Relaxed structures from a DFT study of the Rh2Si-terminated MnP-type RhSi(101) / 7.7 Cl atoms per nm² / Rh2Si-terminated MnP-type RhSi(101) junction

They can include metastable forms and reference structures, such as a clean host or a free molecule. Learned potentials proposed many of the starting structures, and made any amorphous part.

One of the parted halves (Cl4Rh38Si38), relaxed in r2SCAN with the first 36 atoms held:
80
Lattice="8.9985 0 0 -3.1828 8.7059 0 0 0 40" pbc="T T F"
Rh 1.142 2.062 6.517
Rh 5.627 2.057 6.5
Rh 0.081 4.964 6.517
Rh 4.566 4.959 6.5
Rh -0.98 7.866 6.517
Rh 3.505 7.861 6.5
Si 7.887 2.883 6.746
Si 6.826 5.785 6.746
Si 5.765 8.687 6.746
Si 3.404 1.244 7.222
Si 2.343 4.146 7.222
Si 1.282 7.048 7.222
Si 5.704 0.441 8.284
Si 4.643 3.342 8.284
Si 3.582 6.244 8.284
Si 0.16 1.703 8.76
Si -0.901 4.605 8.76
Si -1.962 7.507 8.76
Rh 2.42 2.53 9.007
Rh 6.906 2.525 8.989
Rh 1.36 5.432 9.007
Rh 5.845 5.427 8.989
Rh 0.299 8.334 9.007
Rh 4.784 8.329 8.989
Rh 1.105 0.404 10.685
Rh 5.619 0.409 10.702
Rh 0.044 3.306 10.685
Rh 4.558 3.311 10.702
Rh -1.017 6.208 10.685
Rh 3.497 6.213 10.702
Si 3.365 1.23 10.931
Si 2.305 4.132 10.931
Si 1.244 7.034 10.931
Si 6.82 2.493 11.407
Si 5.759 5.395 11.407
Si 4.698 8.297 11.407
Si 0.125 1.687 12.45
Si -0.941 4.6 12.483
Si -2.002 7.487 12.484
Si 4.639 0.042 12.931
Si 3.574 2.948 12.952
Si 2.504 5.866 12.957
Rh 2.383 0.851 13.17
Rh 6.908 0.882 13.169
Rh 1.318 3.777 13.166
Rh 5.835 3.787 13.182
Rh 0.241 6.684 13.194
Rh 4.783 6.674 13.187
Rh 4.563 1.636 14.826
Rh 2.397 7.491 14.84
Rh 0.059 1.636 14.867
Rh -1.043 4.576 14.904
Rh 3.464 4.563 14.854
Rh -2.105 7.445 14.924
Si 6.797 2.502 15.093
Si 4.65 8.268 15.089
Si 5.718 5.354 15.172
Si 2.332 0.854 15.58
Si 1.253 3.764 15.557
Si 0.17 6.67 15.673
Si 3.643 2.909 16.65
Si 4.601 0.047 16.709
Si 2.508 5.905 16.661
Si 8.238 1.347 17.055
Si 5.885 7.061 17.158
Rh 5.877 2.045 17.325
Rh 1.476 2.268 17.325
Si 7.036 4.217 17.254
Rh 0.397 4.975 17.336
Rh 4.713 4.973 17.345
Rh 3.642 8.028 17.312
Rh -0.779 8.065 17.347
Rh 0.057 0.032 18.75
Rh -0.909 2.821 18.829
Si 1.674 3.926 18.973
Si 6.86 0.833 19.259
Cl 2.241 0.097 19.658
Cl 3.573 4.604 19.716
Cl 0.639 3.449 20.795
Cl 5.894 0.309 21.003

One of the parted halves (Cl2Rh36Si36), relaxed in r2SCAN with the first 36 atoms held:
74
Lattice="8.9985 0 0 -3.1828 8.7059 0 0 0 40" pbc="T T F"
Si 2.181 2.304 28.302
Si 1.12 5.206 28.302
Si 0.059 8.108 28.302
Si 7.725 1.041 28.778
Si 6.664 3.943 28.778
Si 5.603 6.845 28.778
Rh 0.979 0.22 29.007
Rh 5.465 0.214 29.024
Rh -0.081 3.122 29.007
Rh 4.404 3.116 29.024
Rh -1.142 6.024 29.007
Rh 3.343 6.018 29.024
Rh 2.266 2.335 30.719
Rh 6.78 2.34 30.702
Rh 1.205 5.237 30.719
Rh 5.719 5.242 30.702
Rh 0.145 8.139 30.719
Rh 4.658 8.144 30.702
Si 4.52 1.514 30.948
Si 3.459 4.416 30.948
Si 2.398 7.318 30.948
Si 1.065 0.251 31.424
Si 0.004 3.153 31.424
Si -1.057 6.055 31.424
Si 7.763 1.055 32.486
Si 6.702 3.957 32.486
Si 5.641 6.859 32.486
Si 3.248 2.694 32.962
Si 2.187 5.596 32.962
Si 1.126 8.498 32.962
Rh 0.987 1.867 33.209
Rh 5.501 1.873 33.191
Rh -0.074 4.769 33.209
Rh 4.44 4.775 33.191
Rh -1.134 7.671 33.209
Rh 3.379 7.677 33.191
Cl 6.245 0.761 20.337
Cl 4.27 6.1 20.336
Rh 3.616 7.762 22.311
Rh 5.766 1.826 22.378
Rh 4.613 4.983 22.378
Rh 1.219 1.962 22.477
Rh 0.151 4.857 22.482
Rh -0.898 7.741 22.486
Si 3.466 1.127 22.587
Si 2.41 4.04 22.584
Si 1.363 6.933 22.55
Si 7.933 2.769 23.024
Si 6.878 5.658 23.023
Si 5.838 8.575 22.999
Si 5.586 3.549 24.012
Si 6.686 0.619 24.104
Si 4.538 6.498 24.106
Si 2.162 2.298 24.606
Si 1.098 5.194 24.608
Si 0.039 8.104 24.608
Rh 4.411 1.481 24.831
Rh 3.354 4.373 24.831
Rh 2.292 7.277 24.828
Rh -0.125 1.454 24.872
Rh -1.193 4.359 24.861
Rh -2.253 7.27 24.875
Rh 2.268 0.691 26.529
Rh 6.737 0.676 26.537
Rh 1.203 3.592 26.526
Rh 5.676 3.581 26.52
Rh 0.142 6.493 26.522
Rh 4.612 6.488 26.538
Si 7.928 2.765 26.76
Si 6.869 5.658 26.76
Si 5.815 8.568 26.768
Si 4.489 1.506 27.243
Si 3.429 4.402 27.242
Si 2.36 7.304 27.245

One of the parted halves (Cl3Rh38Si38), relaxed in r2SCAN with the first 36 atoms held:
79
Lattice="8.9985 0 0 -3.1828 8.7059 0 0 0 40" pbc="T T F"
Rh 1.142 2.062 6.517
Rh 5.627 2.057 6.5
Rh 0.081 4.964 6.517
Rh 4.566 4.959 6.5
Rh -0.98 7.866 6.517
Rh 3.505 7.861 6.5
Si 7.887 2.883 6.746
Si 6.826 5.785 6.746
Si 5.765 8.687 6.746
Si 3.404 1.244 7.222
Si 2.343 4.146 7.222
Si 1.282 7.048 7.222
Si 5.704 0.441 8.284
Si 4.643 3.342 8.284
Si 3.582 6.244 8.284
Si 0.16 1.703 8.76
Si -0.901 4.605 8.76
Si -1.962 7.507 8.76
Rh 2.42 2.53 9.007
Rh 6.906 2.525 8.989
Rh 1.36 5.432 9.007
Rh 5.845 5.427 8.989
Rh 0.299 8.334 9.007
Rh 4.784 8.329 8.989
Rh 1.105 0.404 10.685
Rh 5.619 0.409 10.702
Rh 0.044 3.306 10.685
Rh 4.558 3.311 10.702
Rh -1.017 6.208 10.685
Rh 3.497 6.213 10.702
Si 3.365 1.23 10.931
Si 2.305 4.132 10.931
Si 1.244 7.034 10.931
Si 6.82 2.493 11.407
Si 5.759 5.395 11.407
Si 4.698 8.297 11.407
Si 0.123 1.688 12.453
Si -0.938 4.598 12.479
Si -1.997 7.49 12.478
Si 4.638 0.043 12.948
Si 3.575 2.957 12.95
Si 2.508 5.859 12.953
Rh 2.382 0.862 13.168
Rh 6.902 0.882 13.176
Rh 1.315 3.772 13.167
Rh 5.839 3.788 13.18
Rh 0.247 6.68 13.191
Rh 4.787 6.676 13.182
Rh 4.541 1.671 14.831
Rh 2.417 7.452 14.845
Rh 0.055 1.647 14.867
Rh -1.032 4.569 14.898
Rh 3.46 4.568 14.855
Rh -2.089 7.454 14.908
Si 6.786 2.502 15.106
Si 5.732 5.367 15.132
Si 4.66 8.268 15.088
Si 2.344 0.868 15.579
Si 1.259 3.771 15.571
Si 0.188 6.671 15.663
Si 4.614 0.035 16.67
Si 3.62 2.944 16.711
Si 2.519 5.888 16.733
Si 8.219 1.344 17.056
Si 5.928 7.078 17.152
Rh 5.833 2.043 17.322
Rh 1.453 2.241 17.33
Si 7.045 4.224 17.251
Rh 0.375 4.994 17.344
Rh 4.797 5.007 17.274
Rh 3.657 8.004 17.316
Rh -0.777 8.058 17.338
Rh 0.069 0.035 18.766
Rh -0.903 2.842 18.815
Si 1.272 3.767 19.086
Si 6.872 0.828 19.23
Cl 2.261 0.103 19.646
Cl 2.427 4.143 20.725
Cl 5.913 0.433 21.01

One of the parted halves (Cl3Rh36Si36), relaxed in r2SCAN with the first 36 atoms held:
75
Lattice="8.9985 0 0 -3.1828 8.7059 0 0 0 40" pbc="T T F"
Si 2.181 2.304 28.302
Si 1.12 5.206 28.302
Si 0.059 8.108 28.302
Si 7.725 1.041 28.778
Si 6.664 3.943 28.778
Si 5.603 6.845 28.778
Rh 0.979 0.22 29.007
Rh 5.465 0.214 29.024
Rh -0.081 3.122 29.007
Rh 4.404 3.116 29.024
Rh -1.142 6.024 29.007
Rh 3.343 6.018 29.024
Rh 2.266 2.335 30.719
Rh 6.78 2.34 30.702
Rh 1.205 5.237 30.719
Rh 5.719 5.242 30.702
Rh 0.145 8.139 30.719
Rh 4.658 8.144 30.702
Si 4.52 1.514 30.948
Si 3.459 4.416 30.948
Si 2.398 7.318 30.948
Si 1.065 0.251 31.424
Si 0.004 3.153 31.424
Si -1.057 6.055 31.424
Si 7.763 1.055 32.486
Si 6.702 3.957 32.486
Si 5.641 6.859 32.486
Si 3.248 2.694 32.962
Si 2.187 5.596 32.962
Si 1.126 8.498 32.962
Rh 0.987 1.867 33.209
Rh 5.501 1.873 33.191
Rh -0.074 4.769 33.209
Rh 4.44 4.775 33.191
Rh -1.134 7.671 33.209
Rh 3.379 7.677 33.191
Cl 0.374 3.299 20.345
Cl 6.255 0.759 20.393
Cl 4.362 6.13 20.357
Rh 3.6 7.752 22.319
Rh 5.722 1.822 22.413
Rh 1.118 2.084 22.4
Rh 0.152 4.712 22.41
Rh 4.618 4.992 22.387
Rh -0.89 7.719 22.434
Si 3.374 1.148 22.604
Si 2.469 4.055 22.633
Si 1.337 6.86 22.575
Si 6.915 5.641 23.01
Si -3.135 8.609 22.994
Si 7.855 2.74 23.08
Si 5.569 3.556 24.032
Si 6.673 0.601 24.108
Si 4.549 6.507 24.109
Si 2.144 2.299 24.589
Si 1.086 5.184 24.59
Si 0.034 8.1 24.573
Rh 4.379 1.475 24.839
Rh 2.282 7.265 24.829
Rh -0.108 1.447 24.871
Rh -1.182 4.38 24.862
Rh 3.359 4.38 24.855
Rh -2.242 7.27 24.856
Rh 2.267 0.69 26.533
Rh 6.737 0.672 26.533
Rh 1.2 3.591 26.527
Rh 5.679 3.582 26.522
Rh 0.145 6.495 26.521
Rh 4.619 6.493 26.537
Si 7.927 2.763 26.762
Si 6.873 5.662 26.759
Si 5.82 8.567 26.765
Si 4.485 1.504 27.242
Si 2.358 7.303 27.244
Si 3.429 4.403 27.252

One of the parted halves (Cl5Rh38Si38), relaxed in r2SCAN with the first 36 atoms held:
81
Lattice="8.9985 0 0 -3.1828 8.7059 0 0 0 40" pbc="T T F"
Rh 1.142 2.062 6.517
Rh 5.627 2.057 6.5
Rh 0.081 4.964 6.517
Rh 4.566 4.959 6.5
Rh -0.98 7.866 6.517
Rh 3.505 7.861 6.5
Si 7.887 2.883 6.746
Si 6.826 5.785 6.746
Si 5.765 8.687 6.746
Si 3.404 1.244 7.222
Si 2.343 4.146 7.222
Si 1.282 7.048 7.222
Si 5.704 0.441 8.284
Si 4.643 3.342 8.284
Si 3.582 6.244 8.284
Si 0.16 1.703 8.76
Si -0.901 4.605 8.76
Si -1.962 7.507 8.76
Rh 2.42 2.53 9.007
Rh 6.906 2.525 8.989
Rh 1.36 5.432 9.007
Rh 5.845 5.427 8.989
Rh 0.299 8.334 9.007
Rh 4.784 8.329 8.989
Rh 1.105 0.404 10.685
Rh 5.619 0.409 10.702
Rh 0.044 3.306 10.685
Rh 4.558 3.311 10.702
Rh -1.017 6.208 10.685
Rh 3.497 6.213 10.702
Si 3.365 1.23 10.931
Si 2.305 4.132 10.931
Si 1.244 7.034 10.931
Si 6.82 2.493 11.407
Si 5.759 5.395 11.407
Si 4.698 8.297 11.407
Si 0.122 1.689 12.446
Si -0.937 4.599 12.49
Si -2.002 7.486 12.483
Si 4.629 0.046 12.922
Si 3.576 2.945 12.937
Si 2.504 5.866 12.957
Rh 2.374 0.856 13.173
Rh 6.905 0.888 13.167
Rh 1.318 3.78 13.169
Rh 5.85 3.789 13.187
Rh 0.237 6.675 13.201
Rh 4.782 6.672 13.185
Rh 4.549 1.644 14.818
Rh 3.489 4.534 14.836
Rh 2.39 7.519 14.821
Rh 0.062 1.653 14.864
Rh -1.019 4.544 14.938
Rh -2.117 7.441 14.921
Si 6.787 2.485 15.096
Si 4.652 8.276 15.079
Si 5.735 5.348 15.172
Si 2.303 0.878 15.589
Si 1.269 3.761 15.568
Si 0.172 6.684 15.672
Si 3.625 2.903 16.641
Si 2.542 5.902 16.578
Si 4.581 0.057 16.694
Si 8.234 1.339 17.042
Si 5.839 7.056 17.142
Rh 5.852 2.046 17.318
Si 7.036 4.213 17.257
Rh 4.718 4.93 17.338
Rh 0.395 5.014 17.349
Rh 3.615 8.039 17.299
Rh -0.793 8.076 17.32
Rh 1.465 2.318 17.366
Rh 0.041 0.02 18.733
Rh -0.931 2.784 18.821
Si 6.826 0.81 19.242
Si 1.608 3.831 19.214
Cl 2.239 0.139 19.618
Cl 0.881 5.872 19.649
Cl 3.637 4.283 19.779
Cl 0.632 2.98 20.916
Cl 5.93 0.33 21.033

One of the parted halves (ClRh36Si36), relaxed in r2SCAN with the first 36 atoms held:
73
Lattice="8.9985 0 0 -3.1828 8.7059 0 0 0 40" pbc="T T F"
Si 2.181 2.304 28.302
Si 1.12 5.206 28.302
Si 0.059 8.108 28.302
Si 7.725 1.041 28.778
Si 6.664 3.943 28.778
Si 5.603 6.845 28.778
Rh 0.979 0.22 29.007
Rh 5.465 0.214 29.024
Rh -0.081 3.122 29.007
Rh 4.404 3.116 29.024
Rh -1.142 6.024 29.007
Rh 3.343 6.018 29.024
Rh 2.266 2.335 30.719
Rh 6.78 2.34 30.702
Rh 1.205 5.237 30.719
Rh 5.719 5.242 30.702
Rh 0.145 8.139 30.719
Rh 4.658 8.144 30.702
Si 4.52 1.514 30.948
Si 3.459 4.416 30.948
Si 2.398 7.318 30.948
Si 1.065 0.251 31.424
Si 0.004 3.153 31.424
Si -1.057 6.055 31.424
Si 7.763 1.055 32.486
Si 6.702 3.957 32.486
Si 5.641 6.859 32.486
Si 3.248 2.694 32.962
Si 2.187 5.596 32.962
Si 1.126 8.498 32.962
Rh 0.987 1.867 33.209
Rh 5.501 1.873 33.191
Rh -0.074 4.769 33.209
Rh 4.44 4.775 33.191
Rh -1.134 7.671 33.209
Rh 3.379 7.677 33.191
Cl 6.306 0.525 20.391
Rh 5.765 1.856 22.383
Rh 4.679 4.862 22.406
Rh 3.576 7.865 22.382
Rh 1.218 1.956 22.473
Rh 0.161 4.863 22.464
Rh -0.893 7.744 22.477
Si 3.471 1.128 22.581
Si 2.41 4.034 22.566
Si 1.365 6.937 22.571
Si 7.95 2.781 23.01
Si 6.876 5.666 22.995
Si 5.842 8.564 23.014
Si 4.543 6.485 24.049
Si 6.685 0.662 24.142
Si 5.618 3.534 24.05
Si 2.161 2.305 24.603
Si 1.1 5.195 24.603
Si 0.044 8.099 24.607
Rh 4.409 1.479 24.834
Rh 3.341 4.376 24.831
Rh 2.295 7.272 24.832
Rh -0.12 1.465 24.879
Rh -1.182 4.369 24.862
Rh -2.24 7.262 24.863
Rh 2.269 0.691 26.527
Rh 6.739 0.68 26.547
Rh 1.202 3.593 26.528
Rh 5.676 3.583 26.523
Rh 0.146 6.493 26.527
Rh 4.617 6.484 26.524
Si 7.931 2.77 26.763
Si 6.872 5.664 26.759
Si 5.817 8.56 26.761
Si 4.485 1.506 27.245
Si 3.429 4.406 27.24
Si 2.366 7.302 27.246

One of the parted halves (Cl4Rh38Si38), relaxed in r2SCAN with the first 36 atoms held:
80
Lattice="8.9985 0 0 -3.1828 8.7059 0 0 0 40" pbc="T T F"
Rh 1.142 2.062 6.517
Rh 5.627 2.057 6.5
Rh 0.081 4.964 6.517
Rh 4.566 4.959 6.5
Rh -0.98 7.866 6.517
Rh 3.505 7.861 6.5
Si 7.887 2.883 6.746
Si 6.826 5.785 6.746
Si 5.765 8.687 6.746
Si 3.404 1.244 7.222
Si 2.343 4.146 7.222
Si 1.282 7.048 7.222
Si 5.704 0.441 8.284
Si 4.643 3.342 8.284
Si 3.582 6.244 8.284
Si 0.16 1.703 8.76
Si -0.901 4.605 8.76
Si -1.962 7.507 8.76
Rh 2.42 2.53 9.007
Rh 6.906 2.525 8.989
Rh 1.36 5.432 9.007
Rh 5.845 5.427 8.989
Rh 0.299 8.334 9.007
Rh 4.784 8.329 8.989
Rh 1.105 0.404 10.685
Rh 5.619 0.409 10.702
Rh 0.044 3.306 10.685
Rh 4.558 3.311 10.702
Rh -1.017 6.208 10.685
Rh 3.497 6.213 10.702
Si 3.365 1.23 10.931
Si 2.305 4.132 10.931
Si 1.244 7.034 10.931
Si 6.82 2.493 11.407
Si 5.759 5.395 11.407
Si 4.698 8.297 11.407
Si 0.123 1.688 12.455
Si -0.94 4.595 12.476
Si -2 7.49 12.472
Si 4.631 0.042 12.938
Si 3.575 2.953 12.954
Si 2.507 5.862 12.955
Rh 2.377 0.863 13.169
Rh 6.901 0.883 13.175
Rh 1.331 3.778 13.179
Rh 5.832 3.788 13.182
Rh 0.242 6.676 13.191
Rh 4.78 6.671 13.18
Rh 4.537 1.647 14.826
Rh 2.4 7.466 14.837
Rh 0.055 1.653 14.875
Rh -1.04 4.555 14.891
Rh 3.485 4.583 14.899
Rh -2.107 7.447 14.894
Si 6.776 2.484 15.103
Si 5.731 5.363 15.149
Si 4.644 8.274 15.077
Si 2.331 0.858 15.58
Si 1.264 3.776 15.58
Si 0.17 6.664 15.652
Si 4.576 0.02 16.681
Si 3.636 2.945 16.674
Si 2.5 5.896 16.704
Si 8.228 1.329 17.065
Si 5.873 7.115 17.1
Si 7.028 4.15 17.187
Rh 5.819 2.001 17.312
Rh 1.464 2.26 17.338
Rh 0.356 4.988 17.338
Rh -0.81 8.035 17.325
Rh 3.627 8.009 17.309
Rh 4.766 5.015 17.414
Rh 0.043 0.007 18.774
Rh -0.936 2.824 18.804
Si 1.195 3.77 19.129
Si 6.847 0.805 19.231
Cl 2.245 0.108 19.614
Cl 5.172 5.196 19.701
Cl 2.121 4.092 20.896
Cl 5.902 0.436 21.012

One of the parted halves (Cl2Rh36Si36), relaxed in r2SCAN with the first 36 atoms held:
74
Lattice="8.9985 0 0 -3.1828 8.7059 0 0 0 40" pbc="T T F"
Si 2.181 2.304 28.302
Si 1.12 5.206 28.302
Si 0.059 8.108 28.302
Si 7.725 1.041 28.778
Si 6.664 3.943 28.778
Si 5.603 6.845 28.778
Rh 0.979 0.22 29.007
Rh 5.465 0.214 29.024
Rh -0.081 3.122 29.007
Rh 4.404 3.116 29.024
Rh -1.142 6.024 29.007
Rh 3.343 6.018 29.024
Rh 2.266 2.335 30.719
Rh 6.78 2.34 30.702
Rh 1.205 5.237 30.719
Rh 5.719 5.242 30.702
Rh 0.145 8.139 30.719
Rh 4.658 8.144 30.702
Si 4.52 1.514 30.948
Si 3.459 4.416 30.948
Si 2.398 7.318 30.948
Si 1.065 0.251 31.424
Si 0.004 3.153 31.424
Si -1.057 6.055 31.424
Si 7.763 1.055 32.486
Si 6.702 3.957 32.486
Si 5.641 6.859 32.486
Si 3.248 2.694 32.962
Si 2.187 5.596 32.962
Si 1.126 8.498 32.962
Rh 0.987 1.867 33.209
Rh 5.501 1.873 33.191
Rh -0.074 4.769 33.209
Rh 4.44 4.775 33.191
Rh -1.134 7.671 33.209
Rh 3.379 7.677 33.191
Cl 6.241 0.759 20.337
Cl 4.271 6.101 20.336
Rh 3.615 7.762 22.311
Rh 5.765 1.826 22.378
Rh 4.612 4.983 22.378
Rh 1.218 1.961 22.477
Rh 0.15 4.858 22.482
Si 1.362 6.933 22.55
Rh -0.899 7.741 22.486
Si 3.466 1.127 22.587
Si 2.409 4.04 22.584
Si 7.933 2.769 23.024
Si 6.877 5.658 23.022
Si 5.837 8.575 22.999
Si 5.586 3.549 24.012
Si 6.686 0.619 24.104
Si 4.537 6.497 24.106
Si 2.161 2.298 24.606
Si 1.097 5.194 24.608
Si 0.038 8.104 24.608
Rh 4.41 1.481 24.831
Rh 3.354 4.373 24.831
Rh 2.292 7.277 24.828
Rh -0.125 1.454 24.872
Rh -1.193 4.36 24.861
Rh -2.254 7.269 24.875
Rh 2.268 0.691 26.53
Rh 6.737 0.675 26.537
Rh 1.203 3.592 26.526
Rh 5.675 3.581 26.52
Rh 0.142 6.493 26.522
Rh 4.612 6.488 26.538
Si 7.928 2.765 26.76
Si 6.869 5.658 26.76
Si 5.815 8.568 26.768
Si 4.488 1.506 27.243
Si 3.429 4.402 27.242
Si 2.359 7.304 27.245

One of the parted halves (Cl3Rh38Si38), relaxed in r2SCAN with the first 36 atoms held:
79
Lattice="8.9985 0 0 -3.1828 8.7059 0 0 0 40" pbc="T T F"
Rh 1.142 2.062 6.517
Rh 5.627 2.057 6.5
Rh 0.081 4.964 6.517
Rh 4.566 4.959 6.5
Rh -0.98 7.866 6.517
Rh 3.505 7.861 6.5
Si 7.887 2.883 6.746
Si 6.826 5.785 6.746
Si 5.765 8.687 6.746
Si 3.404 1.244 7.222
Si 2.343 4.146 7.222
Si 1.282 7.048 7.222
Si 5.704 0.441 8.284
Si 4.643 3.342 8.284
Si 3.582 6.244 8.284
Si 0.16 1.703 8.76
Si -0.901 4.605 8.76
Si -1.962 7.507 8.76
Rh 2.42 2.53 9.007
Rh 6.906 2.525 8.989
Rh 1.36 5.432 9.007
Rh 5.845 5.427 8.989
Rh 0.299 8.334 9.007
Rh 4.784 8.329 8.989
Rh 1.105 0.404 10.685
Rh 5.619 0.409 10.702
Rh 0.044 3.306 10.685
Rh 4.558 3.311 10.702
Rh -1.017 6.208 10.685
Rh 3.497 6.213 10.702
Si 3.365 1.23 10.931
Si 2.305 4.132 10.931
Si 1.244 7.034 10.931
Si 6.82 2.493 11.407
Si 5.759 5.395 11.407
Si 4.698 8.297 11.407
Si 0.123 1.688 12.452
Si -0.938 4.598 12.479
Si -1.997 7.49 12.478
Si 4.638 0.043 12.948
Si 3.575 2.957 12.95
Si 2.508 5.859 12.953
Rh 2.382 0.862 13.168
Rh 6.902 0.882 13.176
Rh 1.315 3.772 13.167
Rh 5.839 3.788 13.18
Rh 0.247 6.681 13.191
Rh 4.787 6.676 13.182
Rh 4.541 1.671 14.831
Rh 2.417 7.452 14.845
Rh 0.055 1.647 14.867
Rh -1.032 4.57 14.898
Rh 3.46 4.568 14.855
Rh -2.09 7.454 14.908
Si 6.786 2.502 15.106
Si 5.732 5.367 15.132
Si 4.66 8.268 15.088
Si 2.344 0.869 15.579
Si 1.259 3.771 15.571
Si 0.188 6.671 15.663
Si 4.614 0.035 16.669
Si 3.62 2.944 16.711
Si 2.519 5.888 16.733
Si 8.219 1.344 17.056
Si 5.928 7.079 17.151
Rh 5.834 2.043 17.322
Rh 1.453 2.241 17.33
Si 7.045 4.224 17.252
Rh 0.375 4.994 17.344
Rh 4.797 5.007 17.274
Rh 3.656 8.004 17.316
Rh -0.777 8.058 17.338
Rh 0.069 0.035 18.766
Rh -0.903 2.842 18.815
Si 1.273 3.769 19.085
Si 6.873 0.829 19.231
Cl 2.262 0.106 19.646
Cl 2.428 4.146 20.724
Cl 5.91 0.434 21.009

One of the parted halves (Cl3Rh36Si36), relaxed in r2SCAN with the first 36 atoms held:
75
Lattice="8.9985 0 0 -3.1828 8.7059 0 0 0 40" pbc="T T F"
Si 2.181 2.304 28.302
Si 1.12 5.206 28.302
Si 0.059 8.108 28.302
Si 7.725 1.041 28.778
Si 6.664 3.943 28.778
Si 5.603 6.845 28.778
Rh 0.979 0.22 29.007
Rh 5.465 0.214 29.024
Rh -0.081 3.122 29.007
Rh 4.404 3.116 29.024
Rh -1.142 6.024 29.007
Rh 3.343 6.018 29.024
Rh 2.266 2.335 30.719
Rh 6.78 2.34 30.702
Rh 1.205 5.237 30.719
Rh 5.719 5.242 30.702
Rh 0.145 8.139 30.719
Rh 4.658 8.144 30.702
Si 4.52 1.514 30.948
Si 3.459 4.416 30.948
Si 2.398 7.318 30.948
Si 1.065 0.251 31.424
Si 0.004 3.153 31.424
Si -1.057 6.055 31.424
Si 7.763 1.055 32.486
Si 6.702 3.957 32.486
Si 5.641 6.859 32.486
Si 3.248 2.694 32.962
Si 2.187 5.596 32.962
Si 1.126 8.498 32.962
Rh 0.987 1.867 33.209
Rh 5.501 1.873 33.191
Rh -0.074 4.769 33.209
Rh 4.44 4.775 33.191
Rh -1.134 7.671 33.209
Rh 3.379 7.677 33.191
Cl 4.392 1.45 20.393
Cl 4.175 6.314 20.398
Cl 7.649 2.684 20.844
Rh 5.834 2.001 22.302
Si 3.491 1.14 22.428
Rh 4.639 4.943 22.386
Rh 3.65 7.677 22.382
Rh 1.253 1.936 22.519
Rh 0.169 4.882 22.496
Rh -0.891 7.77 22.504
Si 2.419 4.036 22.576
Si 1.36 6.945 22.564
Si 6.879 5.698 22.997
Si 5.835 8.543 23.004
Si -1.004 2.787 23.177
Si 6.675 0.641 24.046
Si 5.607 3.576 24.051
Si 4.547 6.457 24.133
Si 2.165 2.278 24.619
Si 1.103 5.212 24.617
Si 0.039 8.108 24.612
Rh 4.428 1.484 24.778
Rh 3.351 4.356 24.832
Rh 2.281 7.293 24.83
Rh -0.107 1.384 24.883
Rh -1.214 4.441 24.879
Rh -2.259 7.262 24.892
Rh 2.276 0.686 26.52
Rh 6.736 0.672 26.525
Rh 1.193 3.587 26.519
Rh 5.673 3.587 26.525
Rh 0.146 6.503 26.533
Rh 4.602 6.482 26.547
Si 7.921 2.759 26.748
Si 6.869 5.668 26.783
Si 5.812 8.562 26.784
Si 4.495 1.504 27.214
Si 3.422 4.397 27.244
Si 2.357 7.309 27.247

One of the parted halves (Cl2Rh37Si36), relaxed in r2SCAN with the first 36 atoms held:
75
Lattice="8.9985 0 0 -3.1828 8.7059 0 0 0 40" pbc="T T F"
Rh 1.142 2.062 6.517
Rh 5.627 2.057 6.5
Rh 0.081 4.964 6.517
Rh 4.566 4.959 6.5
Rh -0.98 7.866 6.517
Rh 3.505 7.861 6.5
Si 7.887 2.883 6.746
Si 6.826 5.785 6.746
Si 5.765 8.687 6.746
Si 3.404 1.244 7.222
Si 2.343 4.146 7.222
Si 1.282 7.048 7.222
Si 5.704 0.441 8.284
Si 4.643 3.342 8.284
Si 3.582 6.244 8.284
Si 0.16 1.703 8.76
Si -0.901 4.605 8.76
Si -1.962 7.507 8.76
Rh 2.42 2.53 9.007
Rh 6.906 2.525 8.989
Rh 1.36 5.432 9.007
Rh 5.845 5.427 8.989
Rh 0.299 8.334 9.007
Rh 4.784 8.329 8.989
Rh 1.105 0.404 10.685
Rh 5.619 0.409 10.702
Rh 0.044 3.306 10.685
Rh 4.558 3.311 10.702
Rh -1.017 6.208 10.685
Rh 3.497 6.213 10.702
Si 3.365 1.23 10.931
Si 2.305 4.132 10.931
Si 1.244 7.034 10.931
Si 6.82 2.493 11.407
Si 5.759 5.395 11.407
Si 4.698 8.297 11.407
Si 0.12 1.694 12.464
Si -0.93 4.595 12.471
Si -1.998 7.489 12.465
Si 4.638 0.043 12.948
Si 3.568 2.96 12.938
Si 2.505 5.85 12.947
Rh 2.376 0.869 13.155
Rh 6.904 0.877 13.184
Rh 1.312 3.764 13.192
Rh 5.84 3.782 13.173
Rh 0.254 6.678 13.195
Rh 4.782 6.683 13.182
Rh 4.513 1.669 14.824
Rh 3.466 4.561 14.835
Rh 2.423 7.445 14.846
Rh 0.049 1.656 14.886
Rh -1.024 4.56 14.883
Rh -2.075 7.473 14.887
Si 6.786 2.507 15.086
Si 5.743 5.367 15.088
Si 4.659 8.281 15.114
Si 2.331 0.859 15.539
Si 1.272 3.715 15.666
Si 0.185 6.683 15.674
Si 4.659 0.03 16.645
Si 3.569 2.99 16.695
Si 2.525 5.859 16.7
Si 8.075 1.371 17.089
Si 5.993 7.065 17.085
Rh 5.858 2.183 17.229
Si 7.085 4.232 17.182
Rh 4.838 5.017 17.241
Rh 1.454 2.023 17.337
Rh 0.34 5.05 17.288
Rh 3.628 7.922 17.323
Rh -0.76 8.117 17.332
Rh 0.02 0 18.663
Cl 2.137 0.738 19.464
Cl 3.795 8.02 19.76
